Relaxed surfaces of BaK2Ga4Si8Te24 (P422)

Miller indices refer to the conventional cell with roughly a = 8.4 Å, c = 19.6 Å. A slab's termination, or an adsorbate's site, needn't be the most stable one. Unless it was free, the lattice is the bulk crystal's, which may come from another functional.

A (112) slab (3 Ba, 12 Ga, 6 K, 24 Si and 72 Te atoms), relaxed in r2SCAN+rVV10 with the first 67 atoms held:
117
Lattice="11.879 0 0 0 22.9899 0 0 0 32.9822" pbc="T T F"
Si 2.97 17.838 12.237
Si 8.909 17.838 12.237
Si 2.97 6.368 12.252
Si 8.909 6.368 12.252
Te 6.92 7.763 12.985
Te 8.916 3.98 13.067
Te 10.898 7.667 13.144
Te 8.816 11.672 13.129
Te 8.903 15.452 13.054
Te 6.932 19.188 13.051
Te 10.886 19.188 13.051
Te 8.909 0.193 13.153
Ga 2.97 9.18 13.949
Ga 8.909 9.18 13.949
Ga 2.97 20.675 13.949
Ga 8.909 20.675 13.949
Te 2.969 18.166 14.744
Te 2.963 2.908 14.843
Te 2.877 6.687 14.768
Te 4.959 10.692 14.753
Te 2.976 14.38 14.83
Te 0.993 22.161 14.846
Te 4.947 22.162 14.846
Te 0.981 10.596 14.912
Si 2.97 11.991 15.645
Si 8.909 11.991 15.645
Si 2.97 0.521 15.661
Si 8.909 0.521 15.661
Te 9.002 5.674 16.447
Te 8.91 17.14 16.444
Te 6.977 1.906 16.503
Te 10.842 1.912 16.493
Ba 5.939 7.645 16.491
Te 9.002 9.616 16.535
Te 6.977 13.385 16.479
Te 10.842 13.378 16.49
K 0 19.14 16.491
K 5.939 19.14 16.491
Te 8.91 21.14 16.538
Si 2.97 3.299 17.337
Si 8.909 3.299 17.337
Si 2.97 14.769 17.322
Si 8.909 14.769 17.322
Te 0.981 4.694 18.07
Te 2.963 12.383 18.139
Te 0.993 16.119 18.136
Te 4.947 16.119 18.137
Te 2.976 0.911 18.153
Te 4.959 4.598 18.229
Te 2.877 8.603 18.215
Te 2.969 20.114 18.239
Ga 2.97 6.111 19.034
Ga 8.909 6.111 19.034
Ga 2.97 17.606 19.034
Ga 8.909 17.606 19.034
Te 10.898 7.623 19.838
Te 8.909 15.097 19.829
Te 8.816 3.619 19.853
Te 8.916 11.311 19.915
Te 6.932 19.092 19.931
Te 10.886 19.093 19.931
Te 8.903 22.829 19.929
Te 6.92 7.527 19.997
Si 2.97 8.922 20.73
Si 8.909 8.922 20.73
Si 2.97 20.442 20.746
Si 8.909 20.442 20.746
Te 2.9 14.703 8.043
Te 0.807 10.558 8.112
Ga 2.163 12.42 8.905
Ga 8.905 0.683 9.426
Te 10.499 13.396 9.461
Te 8.915 21.244 9.512
Te 6.938 2.361 9.642
Te 10.875 2.359 9.634
Te 9.036 17.425 9.738
Te 8.902 6.045 9.772
Si 8.909 3.644 10.538
Si 2.964 15.041 10.522
Si 9.505 15.181 10.662
Te 2.972 1.07 10.807
Si 2.972 3.383 11.207
K 5.997 22.216 11.306
K 11.824 22.215 11.304
Te 3.038 8.703 11.352
Te 3.035 12.657 11.398
Te 1.047 16.436 11.421
Te 4.885 16.454 11.363
Te 2.97 20.207 11.365
Te 1.029 4.869 11.512
Te 4.911 4.878 11.5
Ba 11.861 10.783 11.456
Ba 11.861 4.508 21.526
Te 1.029 10.422 21.47
Te 4.911 10.413 21.482
Te 3.035 2.633 21.585
Te 3.038 6.587 21.63
Te 2.97 18.073 21.617
Te 1.047 21.844 21.562
Te 4.885 21.826 21.619
K 5.997 16.065 21.676
K 11.824 16.065 21.678
Si 2.972 11.908 21.776
Te 2.972 14.22 22.175
Si 9.505 0.109 22.32
Si 8.909 11.647 22.444
Si 2.964 0.249 22.46
Te 8.902 9.245 23.21
Te 9.036 20.855 23.244
Te 6.938 12.929 23.341
Te 10.875 12.932 23.348
Te 10.499 1.894 23.521
Te 8.915 17.036 23.47
Ga 8.905 14.608 23.556
Ga 2.163 2.87 24.077
Te 2.9 0.587 24.939
Te 0.807 4.732 24.87

A (112) slab (4 Ba, 16 Ga, 8 K, 32 Si and 96 Te atoms), relaxed in r2SCAN+rVV10 with the first 70 atoms held:
156
Lattice="11.879 0 0 0 22.9899 0 0 0 38.0674" pbc="T T F"
Te 2.963 2.908 14.843
Te 2.877 6.687 14.768
Te 2.976 14.38 14.83
Te 0.993 22.161 14.846
Te 4.947 22.162 14.846
Te 0.981 10.596 14.912
Si 2.97 11.991 15.645
Si 8.909 11.991 15.645
Si 2.97 0.521 15.661
Si 8.909 0.521 15.661
Te 9.002 5.674 16.447
Te 8.91 17.14 16.444
Te 6.977 1.906 16.503
Te 10.842 1.912 16.493
Ba 5.939 7.645 16.491
Te 9.002 9.616 16.535
Te 6.977 13.385 16.479
Te 10.842 13.378 16.49
K 0 19.14 16.491
K 5.939 19.14 16.491
Te 8.91 21.14 16.538
Si 2.97 3.299 17.337
Si 8.909 3.299 17.337
Si 2.97 14.769 17.322
Si 8.909 14.769 17.322
Te 0.981 4.694 18.07
Te 2.963 12.383 18.139
Te 0.993 16.119 18.136
Te 4.947 16.119 18.137
Te 2.976 0.911 18.153
Te 4.959 4.598 18.229
Te 2.877 8.603 18.215
Te 2.969 20.114 18.239
Ga 2.97 6.111 19.034
Ga 8.909 6.111 19.034
Ga 2.97 17.606 19.034
Ga 8.909 17.606 19.034
Te 10.898 7.623 19.838
Te 8.909 15.097 19.829
Te 8.816 3.619 19.853
Te 8.916 11.311 19.915
Te 6.932 19.092 19.931
Te 10.886 19.093 19.931
Te 8.903 22.829 19.929
Te 6.92 7.527 19.997
Si 2.97 8.922 20.73
Si 8.909 8.922 20.73
Si 2.97 20.442 20.746
Si 8.909 20.442 20.746
Te 3.063 2.605 21.532
Te 2.97 14.071 21.529
Ba 0 4.576 21.576
Te 3.063 6.547 21.62
Te 1.037 10.316 21.564
Te 4.902 10.309 21.575
K 0 16.071 21.576
K 5.939 16.071 21.576
Te 2.97 18.071 21.624
Te 1.037 21.827 21.589
Te 4.902 21.833 21.578
Si 2.97 0.23 22.422
Si 8.909 0.23 22.422
Si 2.97 11.7 22.407
Si 8.909 11.7 22.407
Te 6.92 1.625 23.156
Te 8.903 9.314 23.224
Te 10.886 13.05 23.222
Te 6.932 13.05 23.221
Te 8.916 20.832 23.238
Te 8.816 5.534 23.3
Te 2.927 14.681 8.035
Te 0.791 10.558 8.122
Ga 2.172 12.405 8.902
Ga 8.902 0.723 9.387
Te 10.509 13.419 9.476
Te 8.917 21.285 9.53
Te 6.931 2.402 9.557
Te 10.865 2.41 9.556
Te 8.873 6.127 9.731
Te 9.031 17.43 9.771
Si 8.895 3.707 10.435
Si 2.991 15.024 10.513
Si 9.532 15.198 10.701
Te 2.969 1.086 10.751
Si 2.963 3.392 11.189
Te 3.009 8.687 11.324
Te 2.982 20.194 11.346
K 5.992 22.252 11.299
K 11.83 22.251 11.297
Te 3.056 12.642 11.391
Te 1.078 16.423 11.409
Te 4.917 16.433 11.356
Te 1.019 4.864 11.532
Te 4.903 4.88 11.501
Ba 11.85 10.823 11.465
Si 8.883 6.413 12.225
Si 3.002 17.818 12.222
Si 2.962 6.368 12.27
Si 8.919 17.871 12.266
Te 8.899 4.008 12.959
Te 6.898 7.803 12.978
Te 6.927 19.181 13.039
Te 8.907 0.197 13.149
Te 10.874 7.715 13.105
Te 8.777 11.704 13.139
Te 9.004 15.461 13.107
Te 10.899 19.204 13.057
Ga 2.961 9.18 13.905
Ga 2.971 20.686 13.922
Ga 8.907 20.691 13.935
Ga 8.89 9.209 13.95
Te 4.948 10.682 14.739
Te 2.991 18.178 14.729
Te 10.887 1.539 23.329
Te 8.931 17.033 23.338
Ga 2.95 3.012 24.117
Ga 2.967 14.52 24.132
Ga 8.911 14.526 24.146
Ga 8.901 3.042 24.162
Te 2.837 0.517 24.928
Te 2.967 12.024 24.919
Te 4.934 4.507 24.963
Te 0.987 16.03 25.028
Te 4.959 16.008 25.011
Te 3.065 19.75 24.961
Te 0.958 4.418 25.09
Te 2.959 8.214 25.108
Si 2.944 5.808 25.843
Si 8.902 5.854 25.798
Si 2.98 17.341 25.801
Si 8.942 17.393 25.845
Te 6.959 7.357 26.535
Ba 5.91 1.399 26.602
Te 10.843 7.341 26.566
Te 8.948 3.535 26.744
Te 8.922 15.018 26.722
Te 7.017 18.789 26.659
Te 10.857 18.779 26.711
Te 8.996 22.57 26.676
K 0.052 12.96 26.768
K 5.891 12.961 26.77
Si 8.903 8.829 26.879
Te 8.909 11.136 27.317
Si 3.593 20.013 27.366
Si 2.955 8.514 27.633
Si 8.931 20.188 27.554
Te 2.934 6.095 28.336
Te 3.092 17.781 28.297
Te 0.991 9.82 28.511
Te 4.925 9.811 28.512
Te 2.977 13.927 28.538
Te 4.569 21.792 28.591
Ga 2.962 11.498 28.681
Ga 8.112 22.806 29.165
Te 6.731 1.664 29.946
Te 8.867 20.53 30.032

A (212) slab (3 Ba, 12 Ga, 6 K, 24 Si and 72 Te atoms), relaxed in r2SCAN+rVV10 with the first 51 atoms held:
117
Lattice="18.7823 0 0 3.7565 21.0683 0 0 0 28.1042" pbc="T T F"
Si 9.391 18.988 12.043
Te 11.227 20.718 12.03
Te 4.918 3.083 12.06
Te 17.621 3.098 12.099
Te 14.988 6.763 12.109
Si 16.904 8.426 12.053
Si 11.269 1.62 12.641
Te 4.297 6.943 12.579
Te 10.729 6.97 12.65
Te 13.127 3.346 12.749
Te 1.925 10.393 12.652
Si 3.756 12.127 12.651
Te 18.82 7.149 13.12
Ba 7.513 5.358 13.224
Ga 16.904 5.358 13.224
Te 16.287 10.596 13.185
Ga 9.391 15.892 13.224
K 18.782 15.892 13.224
Te 10.008 10.63 13.273
Te 7.516 14.047 13.259
Si 3.756 9.096 13.808
Te 5.588 10.833 13.806
Te 3.131 14.269 13.841
Te 15.651 14.271 13.846
Te 13.15 17.962 13.776
Si 15.026 19.658 13.798
Te 15.069 0.558 14.409
Si 16.904 2.29 14.395
Si 9.391 12.797 14.406
Te 11.266 14.493 14.428
Te 8.766 18.184 14.357
Te 21.285 18.186 14.362
Te 10.664 0.758 14.934
Te 1.899 4.174 14.919
Te 16.901 18.407 14.943
Te 4.362 0.789 15.014
Ga 3.756 6.028 14.979
K 5.635 16.562 14.979
Ga 15.026 16.562 14.979
Te 18.739 0.989 15.54
Te 10.108 4.437 15.608
Te 16.187 4.423 15.57
Te 7.475 8.103 15.619
Si 9.391 9.766 15.563
Si 20.661 20.327 15.552
Te 15.567 8.282 16.088
Si 3.756 2.96 16.15
Te 3.216 8.309 16.159
Te 13.195 11.732 16.162
Si 15.026 13.467 16.161
Te 5.614 4.686 16.259
Te 17.071 1.971 7.925
Te 3.953 19.298 7.992
Te 6.214 1.767 8.569
Si 17.85 0.085 9.114
Te 11.928 5.675 9.068
Te 9.437 9.073 9.202
Te 10.772 13.162 9.524
Te 15.064 12.617 9.618
Si 11.074 10.838 9.715
Te 7.511 6 9.825
Te 17.499 9.225 9.757
K 7.463 14.372 9.804
Ga 6.256 3.907 9.95
Ba 15.01 3.981 9.99
Te 20.555 16.492 10.124
Si 11.311 7.762 10.336
Te 4.258 12.902 10.307
Ga 16.701 14.532 10.288
Si 3.514 18.26 10.294
Te 13.09 9.603 10.423
Te 18.8 13.083 10.748
Te 16.211 16.865 10.739
Te 9.968 16.836 10.834
Si 5.625 0.947 10.867
Si 16.902 11.42 10.853
Te 7.558 20.279 10.879
Te 5.503 17.117 11.31
Te 9.456 2.844 11.352
Ga 11.26 4.705 11.448
Ga 3.655 15.187 11.41
K 13.159 15.193 11.413
Te 21.456 20.419 11.453
Te 15.673 20.526 11.521
Te 2.372 11.964 16.629
Ba 18.789 6.756 16.691
Te 11.229 8.559 16.745
Te 8.734 11.941 16.665
Ga 9.398 6.725 16.826
Te 18.782 15.452 16.821
K 11.226 17.231 16.814
Ga 20.719 17.255 16.798
Si 14.99 10.412 17.346
Si 7.477 21.03 17.339
Te 16.817 12.162 17.355
Te 8.152 15.591 17.409
Te 14.43 15.623 17.355
Te 5.579 19.366 17.434
Te 7.552 1.758 17.737
Si 9.335 3.618 17.854
Si 20.692 14.166 17.858
Ga 7.682 17.921 17.903
Te 20.162 19.561 17.892
Te 3.762 15.829 18.022
Si 9.54 0.499 18.448
Te 3.149 2.154 18.441
K 16.925 18.108 18.44
Ga 15.738 7.604 18.648
Te 9.313 19.826 18.573
Si 20.067 11.154 18.701
Te 13.598 19.242 18.653
Te 11.21 2.22 18.914
Te 8.766 5.652 19.127
Te 19.098 9.089 19.335
Te 17.091 5.779 19.53
Te 14.433 9.554 19.632
Te 20.012 13.184 20.099

A (312) slab (4 Ba, 16 Ga, 8 K, 32 Si and 96 Te atoms), relaxed in r2SCAN+rVV10 with the first 78 atoms held:
156
Lattice="22.9899 0 0 10.7141 23.5554 0 0 0 29.5029" pbc="T T F"
K 14.564 1.599 12.24
Te 13.495 7.529 12.216
K 8.426 13.377 12.24
Ba 19.921 13.377 12.24
Te 11.543 3.521 12.268
Te 23.108 3.458 12.29
Te 9.495 7.448 12.264
Te 21.019 7.497 12.343
Te 24.961 7.573 12.298
Si 4.346 6.758 12.667
Si 15.866 6.771 12.659
Si 9.728 18.549 12.659
Si 21.198 18.536 12.667
Te 15.894 17.731 13.029
Te 14.182 13.911 13.129
Te 25.66 13.889 13.142
Te 12.115 17.84 13.065
Te 23.587 17.834 13.083
Te 27.373 17.757 13.121
Te 25.326 21.684 13.117
Te 13.805 21.77 13.081
Ga 13.029 5.293 13.522
Ga 24.524 5.293 13.522
Ga 18.387 17.07 13.522
Ga 29.881 17.07 13.522
Te 6.02 0.73 13.883
Te 17.585 0.68 13.927
Te 4.027 4.538 13.855
Te 15.538 4.606 13.923
Te 5.733 8.462 13.91
Te 17.257 8.464 13.908
Te 7.806 4.517 13.968
Te 19.324 4.535 13.972
Si 10.193 3.814 14.386
Si 21.713 3.827 14.378
Si 15.575 15.605 14.378
Si 27.045 15.592 14.386
K 11.495 8.986 14.804
Te 8.474 10.907 14.832
Te 29.416 14.834 14.829
Te 10.426 14.916 14.781
Te 19.899 18.768 14.834
Te 31.369 18.842 14.777
Ba 16.852 20.764 14.804
K 28.347 20.764 14.804
Te 20.039 10.844 14.855
Te 17.95 14.883 14.907
Te 21.892 14.96 14.862
Si 7.415 2.367 15.231
Si 18.935 2.38 15.223
Si 24.267 14.144 15.231
Si 12.797 14.157 15.223
Te 2.111 1.562 15.593
Te 9.804 1.666 15.648
Te 21.321 1.671 15.63
Te 23.012 5.601 15.645
Te 13.59 1.588 15.685
Te 11.542 5.515 15.682
Te 11.113 21.297 15.694
Te 22.591 21.276 15.706
Ga 4.603 0.901 16.087
Ga 16.098 0.901 16.087
Ga 9.96 12.679 16.087
Ga 21.455 12.679 16.087
Te 25.941 8.117 16.448
Te 23.948 11.925 16.42
Te 14.516 8.066 16.491
Te 16.255 11.921 16.537
Te 27.727 11.903 16.533
Te 12.469 11.992 16.487
Te 25.654 15.848 16.474
Te 14.188 15.851 16.473
Si 18.644 11.214 16.942
Si 12.506 22.992 16.942
Si 7.124 11.201 16.95
Si 23.976 22.978 16.95
Te 17.585 2.673 17.341
Te 6.116 2.599 17.399
Te 21.967 3.087 7.951
Te 30.934 22.836 7.962
Te 22.952 9.545 8.787
Ga 1.354 2.591 8.952
Te 24.708 13.341 8.953
Si 21.65 0.909 9.228
Te 2.972 4.388 9.334
Te 16.483 0.158 9.53
Te 1.035 0.138 9.561
Te 25.21 19.819 9.625
K 28.17 17.798 9.714
Te 13.823 19.754 9.688
Ba 23.02 5.968 9.805
Si 26.932 12.851 9.887
Te 28.787 14.286 9.877
Si 29.554 23.038 10.06
Si 24.299 11.144 10.175
Te 7.44 10.273 10.434
Te 19 10.334 10.441
Te 5.729 6.46 10.596
Te 17.257 6.56 10.559
Te 26.733 10.522 10.683
Ga 26.738 21.524 10.89
Ga 21.48 9.685 10.988
Te 20.26 1.147 11.327
Te 19.833 16.849 11.332
Te 8.35 16.866 11.345
Te 29.259 20.823 11.254
Ga 15.485 20.88 11.257
Te 21.579 20.648 11.366
Te 10.099 20.711 11.414
Ga 9.76 9.913 11.549
Te 17.907 20.876 11.517
Si 7.126 8.178 11.804
Si 18.633 8.226 11.828
Si 12.49 20.011 11.798
Si 23.97 19.98 11.808
Te 11.426 11.548 12.213
Te 22.963 11.421 12.301
Ba 3.239 4.663 17.185
Si 4.625 9.551 17.211
K 14.567 4.556 17.385
K 8.422 16.44 17.434
Te 17.004 18.169 17.391
Te 28.385 18.256 17.457
Te 14.875 22.307 17.52
Te 18.777 22.294 17.475
Te 26.338 22.298 17.47
Te 30.337 22.4 17.492
Si 15.879 9.768 17.786
Si 21.168 21.49 17.793
Si 32.709 21.601 17.81
Te 8.758 5.138 18.045
Te 18.247 9.03 18.136
Ga 30.057 19.895 18.103
Te 19.989 12.858 18.226
Te 10.568 8.997 18.322
Te 6.764 9.057 18.293
Te 8.485 12.867 18.271
Ga 13.091 8.23 18.702
Ga 18.407 20.004 18.756
Te 13.094 19.18 18.866
Te 22.548 23.232 18.999
Te 11.16 23.267 19.037
Te 20.889 19.378 19.089
Te 9.407 19.502 19.168
Si 10.221 6.759 19.417
Si 15.55 18.569 19.397
Si 12.853 16.901 19.745
Si 7.213 5.82 19.84
K 11.799 12.117 19.897
Te 10.941 15.523 19.852
Te 12.514 6.031 20.05
Te 14.634 9.891 19.982
Te 4.89 5.684 20.187
Te 15.075 16.325 20.571
Te 16.796 20.152 20.817
Te 8.666 7 21.428

A (223) slab (4 Ba, 16 Ga, 8 K, 32 Si and 96 Te atoms), relaxed in r2SCAN+rVV10 with the first 70 atoms held:
156
Lattice="11.879 0 0 5.9395 43.2112 0 0 0 29.3275" pbc="T T F"
Te 14.849 27.355 12.147
Te 8.903 13.033 12.232
Te 8.816 41.916 12.204
Te 6.92 38.017 12.521
Te 4.902 23.625 12.635
Te 12.916 23.63 12.623
Te 6.932 9.323 12.675
Te 10.886 9.324 12.674
Te 10.898 37.941 12.69
Te 8.909 5.344 13.043
Te 8.916 34.27 13.048
Te 3.063 19.894 13.123
Si 2.97 10.76 13.325
Si 8.909 10.76 13.325
Ba 11.879 17.932 13.311
Si 8.909 25.104 13.298
Si 14.849 25.104 13.298
Ga 8.909 39.537 13.311
Ga 14.849 39.537 13.311
Te 3.063 15.969 13.499
Te 8.916 1.594 13.574
Te 8.909 30.52 13.579
Te 6.932 26.54 13.947
Te 10.886 26.54 13.948
Te 16.838 41.134 13.932
Te 4.902 12.239 13.987
Te 12.916 12.234 13.999
Te 12.86 41.057 14.101
Te 8.903 22.83 14.39
Te 14.756 37.159 14.418
Te 2.97 8.508 14.475
K 5.939 6.517 14.664
K 11.879 6.517 14.664
Si 2.97 13.716 14.662
Si 8.909 13.716 14.662
Ga 8.909 28.122 14.664
Ga 14.849 28.122 14.664
Si 8.909 42.529 14.665
Si 14.849 42.529 14.665
Te 2.97 4.525 14.852
Te 8.816 19.086 14.91
Te 14.842 33.414 14.938
Te 6.92 15.187 15.227
Te 1.037 0.8 15.329
Te 4.902 0.794 15.34
Te 10.898 15.111 15.396
Te 4.947 29.705 15.38
Te 12.872 29.704 15.38
Te 14.848 25.725 15.749
Te 8.916 11.44 15.753
Te 9.002 40.275 15.828
Si 2.97 2.274 16.003
Si 8.909 2.274 16.003
Ga 2.97 16.707 16.017
Ga 8.909 16.707 16.017
Si 8.909 31.141 16.03
Si 14.849 31.141 16.03
Ba 5.939 38.313 16.017
Te 9.002 36.35 16.205
Te 8.909 7.689 16.284
Te 14.855 21.975 16.28
Te 4.959 18.304 16.637
Te 6.932 3.71 16.653
Te 10.886 3.71 16.653
Te 6.977 32.615 16.704
Te 10.842 32.62 16.693
Te 12.86 18.227 16.806
Te 8.903 0 17.095
Te 2.877 14.329 17.123
Te 8.91 28.889 17.181
Te 3.023 4.07 8.194
Te 5.02 0.407 8.542
Ga 8.976 41.884 8.541
Te 1.081 0.326 8.555
Te 9.377 39.496 8.805
Si 3.012 1.777 9.236
Te 8.886 6.933 9.426
K 11.931 8.938 9.381
Te 8.853 35.933 9.542
Ga 8.908 30.568 9.831
Te 6.935 32.242 9.831
Te 10.871 32.252 9.819
Si 8.932 1.627 9.988
Te 7.008 3.174 10.018
Te 15.028 42.492 9.973
Te 10.888 3.134 10.077
Te 8.913 28.174 10.274
Si 3.055 4.735 10.622
Si 8.962 4.73 10.605
Si 8.901 33.639 10.577
Ba 11.902 40.852 10.703
Te 14.912 38.742 10.786
Te 3.066 10.16 10.877
Te 8.894 24.421 10.875
Te 4.999 6.24 11.141
Te 14.846 31.112 11.138
Te 1.056 6.165 11.242
Ga 8.905 19.029 11.236
Te 10.887 20.75 11.236
Te 6.95 20.674 11.302
Si 14.839 33.458 11.258
Te 4.899 34.976 11.365
Te 12.891 34.963 11.384
Te 9.287 16.631 11.487
Te 3.025 2.448 11.684
Ga 3.04 7.777 11.941
Ga 8.879 7.751 11.94
Si 8.89 22.14 11.947
K 5.985 29.365 11.872
K 11.834 29.371 11.872
Si 14.832 36.528 11.972
Si 8.906 36.555 11.973
Si 14.84 22.151 12.625
Si 8.901 34.094 16.703
Ga 2.887 5.256 17.387
Ga 8.939 5.282 17.387
Si 2.966 19.69 17.355
Si 8.892 19.715 17.356
Si 14.829 34.104 17.38
K 5.894 26.874 17.455
K 11.924 26.879 17.455
Te 2.872 10.586 17.637
Te 15.221 39.612 17.835
Te 6.952 21.281 17.942
Te 10.838 21.266 17.964
Te 12.888 35.568 18.025
Te 4.873 6.868 18.087
Si 8.9 22.786 18.07
Te 4.946 35.495 18.092
Ga 14.841 37.214 18.088
Te 12.81 6.794 18.187
Te 8.907 25.132 18.188
Te 2.867 2.873 18.45
Te 8.968 17.5 18.541
Te 14.834 31.822 18.453
Ba 5.937 15.406 18.628
Si 2.874 8.302 18.705
Si 8.822 8.3 18.723
Si 14.841 22.606 18.75
Te 14.853 28.07 19.053
Te 6.863 9.877 19.231
Te 10.744 9.87 19.333
Si 8.811 11.397 19.352
Te 9.013 13.74 19.384
Te 4.932 23.993 19.508
Te 12.875 24.003 19.495
Ga 14.847 25.677 19.496
Te 2.913 20.312 19.786
K 5.878 4.089 19.943
Te 8.914 6.097 19.902
Si 2.923 11.265 20.082
Te 3.415 16.756 20.532
Te 4.954 12.614 20.754
Te 12.895 12.74 20.777
Ga 2.988 14.37 20.777
Te 2.886 8.975 21.13
